Relaxed surfaces of CaIrGa (Pnma)

Miller indices refer to the conventional cell with roughly a = 7.2 Å, b = 4.4 Å, c = 7.4 Å. A slab's termination, or an adsorbate's site, needn't be the most stable one. Unless it was free, the lattice is the bulk crystal's, which may come from another functional.

A (101) slab (8 Ca, 8 Ga and 8 Ir atoms), relaxed in r2SCAN:
24
Lattice="4.3898 0 0 0 10.2412 0 0 0 23.4243" pbc="T T F"
Ca 3.292 9.062 7.452
Ca 1.097 4.234 7.583
Ga 3.292 1.893 7.77
Ir 1.097 7.171 8.318
Ga 3.292 6.084 8.638
Ir 1.097 1.281 8.651
Ir 3.292 3.715 9.528
Ga 1.097 9.221 9.643
Ir 3.292 8.121 10.335
Ga 1.097 2.897 10.61
Ca 3.292 0.856 10.727
Ca 1.097 6.081 10.842
Ca 3.292 4.16 12.582
Ca 1.097 9.385 12.697
Ga 3.292 7.344 12.814
Ir 1.097 2.12 13.089
Ga 3.292 1.02 13.782
Ir 1.097 6.526 13.896
Ga 1.097 4.157 14.787
Ir 3.292 8.96 14.774
Ir 3.292 3.07 15.106
Ga 1.097 8.348 15.655
Ca 3.292 6.008 15.841
Ca 1.097 1.18 15.973

A (101) slab with O added as an adsorbate (16 Ca, 16 Ga, 16 Ir and 1 O atoms), relaxed in r2SCAN with the first 24 atoms held:
49
Lattice="8.7796 0 0 0 10.2412 0 0 0 23.4243" pbc="T T F"
Ca 3.292 9.062 6.202
Ca 7.682 9.062 6.202
Ca 1.097 4.234 6.333
Ca 5.487 4.234 6.333
Ga 3.292 1.893 6.52
Ga 7.682 1.893 6.52
Ir 1.097 7.171 7.068
Ir 5.487 7.171 7.068
Ir 1.097 1.281 7.401
Ir 5.487 1.281 7.401
Ga 3.292 6.084 7.388
Ga 7.682 6.084 7.388
Ir 3.292 3.715 8.278
Ir 7.682 3.715 8.278
Ga 1.097 9.221 8.393
Ga 5.487 9.221 8.393
Ir 3.292 8.121 9.085
Ir 7.682 8.121 9.085
Ga 1.097 2.897 9.36
Ga 5.487 2.897 9.36
Ca 3.292 0.856 9.477
Ca 7.682 0.856 9.477
Ca 1.097 6.081 9.592
Ca 5.487 6.081 9.592
Ca 3.321 4.174 11.337
Ca 7.653 4.174 11.337
Ca 5.487 9.385 11.437
Ca 1.097 9.349 11.48
Ga 3.313 7.314 11.586
Ga 7.661 7.314 11.586
Ir 1.097 2.076 11.77
Ir 5.487 2.118 11.847
Ir 1.097 6.433 12.45
Ga 3.289 1.036 12.545
Ga 7.686 1.036 12.545
Ir 5.487 6.515 12.639
Ga 1.097 4.095 13.408
Ir 3.32 8.958 13.51
Ir 7.654 8.958 13.51
Ga 5.487 4.218 13.593
Ir 3.31 3.099 13.857
Ir 7.665 3.099 13.857
Ga 1.097 8.269 14.394
Ga 5.487 8.293 14.402
Ca 1.097 1.178 14.686
Ca 5.487 1.152 14.721
Ca 3.021 6.031 14.888
Ca 7.954 6.031 14.888
O 1.097 6.834 15.594

A (101) slab with O added as an adsorbate (16 Ca, 16 Ga, 16 Ir and 1 O atoms), relaxed in r2SCAN with the first 24 atoms held:
49
Lattice="8.7796 0 0 0 10.2412 0 0 0 23.4243" pbc="T T F"
Ca 3.292 9.062 6.202
Ca 7.682 9.062 6.202
Ca 1.097 4.234 6.333
Ca 5.487 4.234 6.333
Ga 3.292 1.893 6.52
Ga 7.682 1.893 6.52
Ir 1.097 7.171 7.068
Ir 5.487 7.171 7.068
Ir 1.097 1.281 7.401
Ir 5.487 1.281 7.401
Ga 3.292 6.084 7.388
Ga 7.682 6.084 7.388
Ir 3.292 3.715 8.278
Ir 7.682 3.715 8.278
Ga 1.097 9.221 8.393
Ga 5.487 9.221 8.393
Ir 3.292 8.121 9.085
Ir 7.682 8.121 9.085
Ga 1.097 2.897 9.36
Ga 5.487 2.897 9.36
Ca 3.292 0.856 9.477
Ca 7.682 0.856 9.477
Ca 1.097 6.081 9.592
Ca 5.487 6.081 9.592
Ca 7.654 4.12 11.261
Ca 3.279 4.183 11.281
Ca 1.061 9.411 11.449
Ga 3.273 7.335 11.527
Ca 5.49 9.403 11.454
Ga 7.654 7.322 11.583
Ir 5.412 2.136 11.837
Ir 1.126 2.151 11.894
Ga 7.687 1.061 12.536
Ga 3.251 0.909 12.615
Ir 5.429 6.606 12.66
Ir 1.107 6.675 12.703
Ga 1.022 4.276 13.401
Ga 5.5 4.268 13.44
Ir 3.276 8.841 13.511
Ir 7.642 8.989 13.514
Ir 3.456 3.018 13.759
Ir 7.632 3.14 13.81
Ga 5.459 8.395 14.443
Ga 1.062 8.573 14.456
Ca 7.662 6.089 14.556
Ca 5.532 1.205 14.713
Ca 3.138 5.888 14.74
Ca 1.111 1.686 14.924
O 2.08 3.865 15.071

A (101) slab (16 Ca, 16 Ga and 16 Ir atoms), relaxed in r2SCAN with the first 24 atoms held:
48
Lattice="8.7796 0 0 0 10.2412 0 0 0 23.4243" pbc="T T F"
Ca 3.292 9.062 6.202
Ca 7.682 9.062 6.202
Ca 1.097 4.234 6.333
Ca 5.487 4.234 6.333
Ga 3.292 1.893 6.52
Ga 7.682 1.893 6.52
Ir 1.097 7.171 7.068
Ir 5.487 7.171 7.068
Ir 1.097 1.281 7.401
Ir 5.487 1.281 7.401
Ga 3.292 6.084 7.388
Ga 7.682 6.084 7.388
Ir 3.292 3.715 8.278
Ir 7.682 3.715 8.278
Ga 1.097 9.221 8.393
Ga 5.487 9.221 8.393
Ir 3.292 8.121 9.085
Ir 7.682 8.121 9.085
Ga 1.097 2.897 9.36
Ga 5.487 2.897 9.36
Ca 3.292 0.856 9.477
Ca 7.682 0.856 9.477
Ca 1.097 6.081 9.592
Ca 5.487 6.081 9.592
Ca 3.292 4.166 11.323
Ca 7.683 4.166 11.323
Ca 1.097 9.389 11.447
Ca 5.487 9.389 11.447
Ga 3.292 7.346 11.567
Ga 7.683 7.346 11.567
Ir 1.097 2.123 11.837
Ir 5.487 2.124 11.837
Ga 3.293 1.023 12.545
Ga 7.682 1.023 12.545
Ir 1.097 6.545 12.65
Ir 5.487 6.547 12.65
Ga 1.097 4.173 13.523
Ga 5.487 4.175 13.521
Ir 3.293 8.966 13.526
Ir 7.681 8.966 13.526
Ir 3.293 3.086 13.846
Ir 7.682 3.086 13.846
Ga 1.097 8.376 14.406
Ga 5.487 8.375 14.408
Ca 3.292 6.019 14.584
Ca 7.682 6.019 14.584
Ca 1.097 1.203 14.73
Ca 5.487 1.203 14.73

A (101) slab with OH added as an adsorbate (16 Ca, 16 Ga, 1 H, 16 Ir and 1 O atoms), relaxed in r2SCAN with the first 24 atoms held:
50
Lattice="8.7796 0 0 0 10.2412 0 0 0 23.4243" pbc="T T F"
Ca 3.292 9.062 6.202
Ca 7.682 9.062 6.202
Ca 1.097 4.234 6.333
Ca 5.487 4.234 6.333
Ga 3.292 1.893 6.52
Ga 7.682 1.893 6.52
Ir 1.097 7.171 7.068
Ir 5.487 7.171 7.068
Ir 1.097 1.281 7.401
Ir 5.487 1.281 7.401
Ga 3.292 6.084 7.388
Ga 7.682 6.084 7.388
Ir 3.292 3.715 8.278
Ir 7.682 3.715 8.278
Ga 1.097 9.221 8.393
Ga 5.487 9.221 8.393
Ir 3.292 8.121 9.085
Ir 7.682 8.121 9.085
Ga 1.097 2.897 9.36
Ga 5.487 2.897 9.36
Ca 3.292 0.856 9.477
Ca 7.682 0.856 9.477
Ca 1.097 6.081 9.592
Ca 5.487 6.081 9.592
Ca 3.33 4.178 11.319
Ca 7.645 4.18 11.319
Ca 5.487 9.401 11.443
Ca 1.098 9.375 11.456
Ga 3.322 7.334 11.576
Ga 7.653 7.334 11.574
Ir 1.097 2.097 11.789
Ir 5.488 2.135 11.859
Ir 1.097 6.527 12.518
Ga 3.286 1.029 12.553
Ga 7.688 1.027 12.554
Ir 5.488 6.556 12.672
Ga 1.097 4.147 13.381
Ir 3.32 8.947 13.525
Ir 7.655 8.946 13.525
Ga 5.487 4.238 13.594
Ir 3.304 3.115 13.832
Ir 7.67 3.115 13.831
Ga 5.487 8.341 14.446
Ga 1.098 8.388 14.371
Ca 5.487 1.183 14.722
Ca 1.097 1.255 14.704
Ca 3.074 6.052 14.742
Ca 7.901 6.051 14.744
O 1.098 6.807 15.858
H 1.099 7.22 16.727

A (101) slab with C added as an adsorbate (1 C, 16 Ca, 16 Ga and 16 Ir atoms), relaxed in r2SCAN with the first 24 atoms held:
49
Lattice="8.7796 0 0 0 10.2412 0 0 0 23.4243" pbc="T T F"
Ca 3.292 9.062 6.202
Ca 7.682 9.062 6.202
Ca 1.097 4.234 6.333
Ca 5.487 4.234 6.333
Ga 3.292 1.893 6.52
Ga 7.682 1.893 6.52
Ir 1.097 7.171 7.068
Ir 5.487 7.171 7.068
Ir 1.097 1.281 7.401
Ir 5.487 1.281 7.401
Ga 3.292 6.084 7.388
Ga 7.682 6.084 7.388
Ir 3.292 3.715 8.278
Ir 7.682 3.715 8.278
Ga 1.097 9.221 8.393
Ga 5.487 9.221 8.393
Ir 3.292 8.121 9.085
Ir 7.682 8.121 9.085
Ga 1.097 2.897 9.36
Ga 5.487 2.897 9.36
Ca 3.292 0.856 9.477
Ca 7.682 0.856 9.477
Ca 1.097 6.081 9.592
Ca 5.487 6.081 9.592
Ca 7.682 4.222 11.273
Ca 3.292 4.06 11.387
Ca 1.176 9.324 11.498
Ca 5.408 9.324 11.498
Ga 3.292 7.19 11.617
Ga 7.682 7.349 11.561
Ir 1.017 2.104 11.802
Ir 5.567 2.104 11.802
Ga 3.292 1.188 12.338
Ga 7.682 0.869 12.521
Ir 1.089 6.474 12.669
Ir 5.496 6.474 12.669
Ga 1.165 4.05 13.591
Ga 5.42 4.05 13.591
Ir 7.682 8.882 13.588
Ir 7.682 3.018 13.681
Ir 3.292 9.456 14.038
Ir 3.292 2.814 14.206
Ga 1.122 8.275 14.406
Ga 5.463 8.275 14.406
C 3.292 0.974 14.649
Ca 7.682 5.916 14.632
Ca 3.292 5.995 14.609
Ca 0.77 1.114 14.87
Ca 5.815 1.114 14.87

A (101) slab with C added as an adsorbate (1 C, 16 Ca, 16 Ga and 16 Ir atoms), relaxed in r2SCAN with the first 24 atoms held:
49
Lattice="8.7796 0 0 0 10.2412 0 0 0 23.4243" pbc="T T F"
Ca 3.292 9.062 6.202
Ca 7.682 9.062 6.202
Ca 1.097 4.234 6.333
Ca 5.487 4.234 6.333
Ga 3.292 1.893 6.52
Ga 7.682 1.893 6.52
Ir 1.097 7.171 7.068
Ir 5.487 7.171 7.068
Ir 1.097 1.281 7.401
Ir 5.487 1.281 7.401
Ga 3.292 6.084 7.388
Ga 7.682 6.084 7.388
Ir 3.292 3.715 8.278
Ir 7.682 3.715 8.278
Ga 1.097 9.221 8.393
Ga 5.487 9.221 8.393
Ir 3.292 8.121 9.085
Ir 7.682 8.121 9.085
Ga 1.097 2.897 9.36
Ga 5.487 2.897 9.36
Ca 3.292 0.856 9.477
Ca 7.682 0.856 9.477
Ca 1.097 6.081 9.592
Ca 5.487 6.081 9.592
Ca 3.475 4.073 11.304
Ca 7.5 4.073 11.304
Ca 1.097 9.422 11.43
Ca 5.487 9.426 11.504
Ga 3.354 7.357 11.556
Ga 7.62 7.357 11.556
Ir 1.097 2.159 11.752
Ir 5.487 2.119 12.032
Ga 3.249 1.084 12.646
Ga 7.725 1.084 12.646
Ir 1.097 6.777 12.573
Ir 5.487 6.401 12.665
Ga 1.097 4.418 12.851
Ir 3.242 8.954 13.546
Ir 7.732 8.954 13.546
Ga 5.487 4.049 13.686
Ir 2.904 3.1 14.119
Ir 8.071 3.1 14.119
Ga 5.487 8.302 14.32
Ca 3.237 5.965 14.596
Ca 7.737 5.965 14.596
Ga 1.097 8.219 14.564
C 1.097 3.348 14.733
Ca 5.487 1.135 14.81
Ca 1.097 0.826 14.876

A (101) slab (16 Ca, 16 Ga and 16 Ir atoms), relaxed in HSE06+D4 with the first 24 atoms held:
48
Lattice="8.7796 0 0 0 10.2412 0 0 0 23.4243" pbc="T T F"
Ca 3.292 9.062 6.202
Ca 7.682 9.062 6.202
Ca 1.097 4.234 6.333
Ca 5.487 4.234 6.333
Ga 3.292 1.893 6.52
Ga 7.682 1.893 6.52
Ir 1.097 7.171 7.068
Ir 5.487 7.171 7.068
Ir 1.097 1.281 7.401
Ir 5.487 1.281 7.401
Ga 3.292 6.084 7.388
Ga 7.682 6.084 7.388
Ir 3.292 3.715 8.278
Ir 7.682 3.715 8.278
Ga 1.097 9.221 8.393
Ga 5.487 9.221 8.393
Ir 3.292 8.121 9.085
Ir 7.682 8.121 9.085
Ga 1.097 2.897 9.36
Ga 5.487 2.897 9.36
Ca 3.292 0.856 9.477
Ca 7.682 0.856 9.477
Ca 1.097 6.081 9.592
Ca 5.487 6.081 9.592
Ca 3.292 4.188 11.245
Ca 7.682 4.188 11.245
Ca 1.097 9.422 11.405
Ca 5.487 9.422 11.405
Ga 3.292 7.373 11.518
Ga 7.682 7.373 11.518
Ir 1.097 2.145 11.809
Ir 5.487 2.145 11.809
Ga 3.292 1.047 12.503
Ga 7.682 1.047 12.503
Ir 1.097 6.61 12.594
Ir 5.487 6.61 12.594
Ga 1.097 4.227 13.392
Ga 5.487 4.227 13.392
Ir 3.292 8.979 13.46
Ir 7.682 8.979 13.46
Ir 3.292 3.136 13.76
Ir 7.682 3.136 13.76
Ga 1.097 8.463 14.327
Ga 5.487 8.463 14.327
Ca 3.292 6.044 14.491
Ca 7.682 6.044 14.491
Ca 1.097 1.268 14.671
Ca 5.487 1.268 14.671

A (101) slab with C added as an adsorbate (1 C, 16 Ca, 16 Ga and 16 Ir atoms), relaxed in HSE06+D4 with the first 24 atoms held:
49
Lattice="8.7796 0 0 0 10.2412 0 0 0 23.4243" pbc="T T F"
Ca 3.292 9.062 6.202
Ca 7.682 9.062 6.202
Ca 1.097 4.234 6.333
Ca 5.487 4.234 6.333
Ga 3.292 1.893 6.52
Ga 7.682 1.893 6.52
Ir 1.097 7.171 7.068
Ir 5.487 7.171 7.068
Ir 1.097 1.281 7.401
Ir 5.487 1.281 7.401
Ga 3.292 6.084 7.388
Ga 7.682 6.084 7.388
Ir 3.292 3.715 8.278
Ir 7.682 3.715 8.278
Ga 1.097 9.221 8.393
Ga 5.487 9.221 8.393
Ir 3.292 8.121 9.085
Ir 7.682 8.121 9.085
Ga 1.097 2.897 9.36
Ga 5.487 2.897 9.36
Ca 3.292 0.856 9.477
Ca 7.682 0.856 9.477
Ca 1.097 6.081 9.592
Ca 5.487 6.081 9.592
Ca 7.682 4.233 11.228
Ca 3.292 4.084 11.332
Ca 1.167 9.347 11.449
Ca 5.418 9.347 11.449
Ga 7.682 7.384 11.525
Ga 3.292 7.238 11.579
Ir 1.025 2.109 11.778
Ir 5.56 2.109 11.778
Ga 3.292 1.19 12.26
Ga 7.682 0.897 12.477
Ir 1.088 6.504 12.604
Ir 5.497 6.504 12.604
Ga 1.171 4.077 13.513
Ga 5.414 4.077 13.513
Ir 7.682 8.9 13.536
Ir 7.682 3.052 13.615
Ir 3.292 9.453 13.943
Ir 3.292 2.816 14.105
Ga 1.122 8.311 14.328
Ga 5.463 8.311 14.328
C 3.292 0.977 14.521
Ca 7.682 5.933 14.549
Ca 3.292 6 14.524
Ca 0.772 1.148 14.813
Ca 5.812 1.148 14.813
